Relaxed structures: P-1 Nb2Se9(010) on P63/mmc MoS2(0001)

1 cell of Nb2Se9(010) on 8 of MoS2(0001), with [001] along [5-4-10]; the film is strained by +4.3% and −3.3% in the plane and +0.7% along its normal. The learned potential PET-MAD placed the film on the substrate, for up to three pairs of terminations. DFT then relaxed up to 6 Å on each side of the interface, with the rest of the substrate held and the rest of the film rigid, and the same atoms of each slab alone.

The interface (32 Mo, 12 Nb, 64 S and 54 Se atoms), relaxed in r2SCAN+rVV10:
162
Lattice="-1.5874 8.2483 0 -7.9369 -2.7494 0 0 0 64" pbc="T T F"
S -6.351 -1.832 7.704
S -7.938 0.918 7.704
S -4.763 0.918 7.704
S -1.589 0.918 7.704
S -6.351 3.667 7.704
S -3.176 3.667 7.704
S -4.763 6.417 7.704
S -1.589 6.417 7.704
Mo -7.939 -0.916 9.259
Mo -4.764 -0.916 9.259
Mo -6.352 1.833 9.259
Mo -3.177 1.833 9.259
Mo -7.939 4.583 9.259
Mo -4.764 4.583 9.259
Mo -1.59 4.583 9.259
Mo -3.177 7.332 9.259
S -6.352 -1.831 10.815
S -7.939 0.918 10.815
S -4.764 0.918 10.815
S -1.589 0.918 10.815
S -6.352 3.668 10.815
S -3.177 3.668 10.815
S -4.764 6.417 10.815
S -1.589 6.417 10.815
S -7.937 -0.916 13.864
S -4.762 -0.916 13.864
S -6.349 1.833 13.864
S -3.175 1.833 13.864
S -7.937 4.582 13.864
S -4.762 4.582 13.864
S -1.587 4.582 13.864
S -3.175 7.332 13.864
Mo -6.349 -1.833 15.42
Mo -7.937 0.916 15.42
Mo -4.762 0.916 15.42
Mo -1.587 0.917 15.42
Mo -6.349 3.666 15.42
Mo -3.175 3.666 15.42
Mo -4.762 6.415 15.42
Mo -1.587 6.415 15.42
S -7.937 -0.916 16.976
S -4.762 -0.916 16.976
S -6.349 1.833 16.976
S -3.175 1.833 16.976
S -7.937 4.582 16.976
S -4.762 4.582 16.976
S -1.587 4.582 16.976
S -3.175 7.332 16.976
S -6.349 -1.833 20.066
S -7.937 0.916 20.066
S -4.762 0.916 20.066
S -1.587 0.917 20.066
S -6.349 3.666 20.066
S -3.175 3.666 20.066
S -4.762 6.415 20.066
S -1.587 6.415 20.066
Mo -7.937 -0.916 21.621
Mo -4.762 -0.916 21.621
Mo -6.349 1.833 21.621
Mo -3.175 1.833 21.621
Mo -7.937 4.582 21.621
Mo -4.762 4.582 21.621
Mo -1.587 4.582 21.621
Mo -3.175 7.332 21.621
S -6.349 -1.833 23.177
S -7.937 0.916 23.177
S -4.762 0.916 23.177
S -1.587 0.917 23.177
S -6.349 3.666 23.177
S -3.175 3.666 23.177
S -4.762 6.415 23.177
S -1.587 6.415 23.177
S -7.929 -0.914 26.246
S -4.757 -0.918 26.237
S -6.348 1.832 26.245
S -3.165 1.825 26.236
S -7.93 4.582 26.236
S -4.753 4.581 26.235
S -1.573 4.575 26.238
S -3.168 7.33 26.236
Mo -6.343 -1.833 27.796
Mo -7.931 0.916 27.806
Mo -4.759 0.916 27.79
Mo -1.576 0.91 27.795
Mo -6.341 3.668 27.794
Mo -3.162 3.661 27.787
Mo -4.755 6.416 27.792
Mo -1.584 6.409 27.787
S -4.754 -0.912 29.346
S -3.168 1.82 29.335
S -7.938 4.578 29.331
S -4.742 4.581 29.334
S -7.929 -0.921 29.361
S -6.34 1.84 29.363
S -1.584 4.582 29.357
S -3.164 7.326 29.355
Se -6.294 5.27 32.133
Se -3.483 3.053 32.378
Se -8.252 4.211 32.793
Se -5.234 0.572 33.075
Nb -6.095 2.968 33.214
Se -7.677 1.004 33.632
Se -2.369 4.295 34.05
Se -2.473 -0.664 34.12
Se -0.912 1.079 34.129
Nb -3.371 1.824 34.684
Se -5.404 3.48 35.431
Se -1.326 6.501 36.251
Se -7.372 5.552 36.402
Nb -1.669 0.053 36.471
Se -4.213 0.579 36.912
Se -2.738 2.367 37.23
Se -3.79 5.845 37.223
Se -7.475 -1.314 37.344
Se -6.658 2.684 38.535
Nb -8.421 4.618 38.63
Se -3.187 7.313 38.986
Se -8.635 2.171 39.631
Se -6.735 6.196 39.937
Se -4.251 3.8 40.579
Nb -6.952 3.75 40.941
Se -8.717 5.686 41.028
Se -6.312 1.433 42.22
Se -3.112 0.499 42.337
Se -3.645 5.266 42.343
Se -1.645 2.301 42.455
Nb -4.127 2.8 43.123
Se -8.002 2.804 43.177
Se -6.051 4.631 43.301
Se -2.041 7.671 44.584
Se -6.461 -1.517 44.711
Nb -2.389 1.244 44.768
Se -4.872 1.74 45.434
Se -4.46 7.022 45.549
Se -3.408 3.544 45.556
Se -8.145 -0.137 45.67
Se -7.328 3.861 46.861
Nb -7.504 -2.453 46.955
Se -2.27 0.242 47.312
Se -1.369 6.097 47.957
Se -5.818 -0.876 48.262
Se -4.921 4.977 48.905
Nb -7.622 4.927 49.266
Se -7.8 -1.385 49.353
Se -6.982 2.61 50.546
Se -3.783 1.676 50.663
Se -4.315 6.443 50.669
Se -2.315 3.478 50.78
Nb -4.817 3.976 51.429
Se -8.636 3.995 51.529
Se -6.739 5.8 51.617
Se -1.074 0.504 52.561
Nb -3.086 2.381 53.113
Se -5.544 3.06 53.8
Se -3.992 4.806 53.754
Se -4.002 -0.066 53.877
Se -6.694 0.387 53.877
Se -1.094 3.743 54.438
Nb -0.367 1.294 54.702
Se -7.752 5.572 55.27
Se -2.998 1.285 55.53
Se -1.76 7.653 56.359

The strained slab of P-1 Nb2Se9(010) alone (12 Nb and 54 Se atoms), relaxed in r2SCAN+rVV10:
66
Lattice="-1.5874 8.2483 0 -7.9369 -2.7494 0 0 0 38.4" pbc="T T F"
Se -6.224 4.787 6.736
Se -3.45 2.883 7.563
Se -8.189 4.144 7.799
Nb -6.074 2.882 8.386
Se -5.279 0.464 8.542
Se -7.702 1.021 9.115
Se -2.395 4.238 9.201
Se -2.464 -0.686 9.394
Se -0.909 1.063 9.371
Nb -3.357 1.809 9.954
Se -5.334 3.632 10.53
Se -1.326 6.511 11.508
Se -7.375 5.558 11.648
Nb -1.676 0.067 11.73
Se -4.221 0.613 12.187
Se -2.734 2.387 12.482
Se -3.786 5.865 12.475
Se -7.471 -1.295 12.596
Se -6.654 2.703 13.787
Nb -8.417 4.638 13.881
Se -3.183 7.333 14.238
Se -8.631 2.19 14.883
Se -6.731 6.215 15.188
Se -4.247 3.819 15.831
Nb -6.948 3.77 16.192
Se -8.714 5.706 16.28
Se -6.308 1.452 17.472
Se -3.108 0.519 17.589
Se -3.641 5.286 17.595
Se -1.641 2.32 17.706
Se -7.998 2.824 18.429
Nb -4.123 2.819 18.375
Se -6.047 4.651 18.553
Se -2.037 7.691 19.836
Se -6.457 -1.498 19.963
Nb -2.385 1.263 20.02
Se -4.868 1.759 20.685
Se -3.404 3.564 20.808
Se -4.456 7.042 20.801
Se -8.141 -0.118 20.922
Se -7.324 3.88 22.113
Nb -7.5 -2.433 22.207
Se -2.266 0.261 22.564
Se -1.365 6.116 23.209
Se -5.814 -0.856 23.514
Se -4.917 4.996 24.157
Nb -7.618 4.947 24.518
Se -7.796 -1.365 24.605
Se -6.978 2.629 25.798
Se -3.779 1.696 25.914
Se -4.311 6.463 25.921
Se -2.311 3.497 26.032
Nb -4.814 3.995 26.681
Se -8.632 4.014 26.781
Se -6.735 5.819 26.869
Se -1.07 0.523 27.812
Nb -3.082 2.401 28.364
Se -3.988 4.825 29.005
Se -3.999 -0.047 29.128
Se -6.69 0.406 29.128
Se -5.54 3.079 29.052
Se -1.09 3.763 29.689
Nb -0.363 1.314 29.953
Se -7.748 5.592 30.522
Se -2.994 1.304 30.782
Se -1.756 7.672 31.611
